Relaxed point defects in Zr7Te (Fm-3m)

Each is one defect in a periodic cell, named by the atoms that it adds and removes. Nearby atoms may have rearranged, and its site needn't be the most stable one. Unless it was free, the lattice is the bulk crystal's, which may come from another functional.

One Zr vacancy (Te6Zr41), relaxed in r2SCAN:
47
Lattice="8.9793 -4.4897 4.4897 17.9587 0 0 13.469 -4.4897 17.9587" pbc="T T T"
Zr 4.49 -2.219 2.27
Te 13.455 -4.486 4.501
Te 22.462 -4.478 4.494
Zr 11.192 -2.257 4.502
Zr 15.7 -2.258 4.49
Zr 6.784 -2.247 4.508
Zr 20.204 -2.242 4.489
Zr 11.174 -4.471 6.732
Zr 15.714 -4.49 6.737
Zr 20.217 -4.49 6.722
Zr 24.725 -4.477 6.722
Zr 13.451 -2.249 6.739
Zr 17.959 -2.245 6.735
Zr 22.466 -2.241 6.73
Te 17.971 -4.457 8.947
Zr 13.469 -4.49 8.979
Zr 22.448 -4.49 8.979
Te 26.926 -4.522 9.012
Zr 11.174 -2.242 8.961
Zr 15.714 -2.247 8.98
Zr 11.224 -4.489 11.222
Zr 15.764 -4.508 11.227
Zr 20.172 -4.502 11.236
Zr 24.68 -4.49 11.237
Zr 15.746 -6.722 13.456
Zr 29.196 -6.722 13.469
Te 13.483 -4.494 13.458
Zr 17.959 -4.455 13.504
Te 22.434 -4.501 13.465
Zr 26.938 -4.488 13.47
Zr 22.448 -6.76 15.688
Zr 17.943 -6.742 15.738
Zr 26.953 -6.711 15.707
Zr 31.428 -6.734 15.715
Zr 15.714 -4.49 15.714
Zr 20.197 -4.52 15.704
Zr 24.693 -4.49 15.714
Zr 29.189 -4.46 15.724
Zr 24.7 -6.745 17.929
Zr 31.428 -4.524 17.924
Zr 20.204 -6.735 17.959
Zr 29.183 -6.735 17.959
Zr 33.666 -6.724 17.989
Zr 22.448 -4.491 17.957
Zr 31.412 -6.758 20.211
Zr 22.464 -6.727 20.18
Zr 26.938 -6.736 20.203

One Te vacancy (Te5Zr42), relaxed in r2SCAN:
47
Lattice="8.9793 -4.4897 4.4897 17.9587 0 0 13.469 -4.4897 17.9587" pbc="T T T"
Zr 4.484 -2.234 2.25
Zr 13.475 -2.239 2.255
Zr 17.959 -2.22 2.27
Te 13.469 -4.488 4.492
Te 22.448 -4.471 4.509
Zr 11.22 -2.256 4.493
Zr 6.735 -2.245 4.49
Zr 15.714 -2.245 4.49
Zr 20.208 -2.233 4.486
Zr 11.224 -4.49 6.735
Zr 15.718 -4.486 6.723
Zr 20.204 -4.49 6.735
Zr 24.689 -4.493 6.746
Zr 8.985 -2.255 6.729
Zr 13.469 -2.27 6.71
Zr 17.953 -2.25 6.724
Zr 22.448 -2.235 6.744
Te 17.959 -4.509 8.96
Zr 22.447 -4.487 9.04
Te 26.938 -4.492 8.977
Zr 13.471 -4.429 8.982
Zr 11.199 -2.272 8.978
Zr 15.743 -2.282 8.977
Zr 11.217 -4.483 11.228
Zr 15.725 -4.488 11.226
Zr 20.175 -4.492 11.187
Zr 24.718 -4.491 11.197
Zr 15.721 -6.731 13.476
Zr 29.171 -6.733 13.471
Te 13.469 -4.49 13.469
Zr 18.022 -4.488 13.468
Zr 26.874 -4.491 13.47
Zr 22.455 -6.765 15.744
Zr 17.959 -6.735 15.714
Zr 26.938 -6.735 15.714
Zr 31.421 -6.704 15.684
Zr 15.721 -4.497 15.71
Zr 20.179 -4.488 15.741
Zr 29.171 -4.491 15.712
Zr 24.722 -4.487 15.751
Zr 22.45 -4.492 17.898
Zr 20.196 -6.738 17.952
Zr 24.705 -6.736 17.957
Zr 29.154 -6.698 17.962
Zr 33.697 -6.707 17.96
Zr 31.426 -4.55 17.956
Zr 22.448 -6.744 20.194
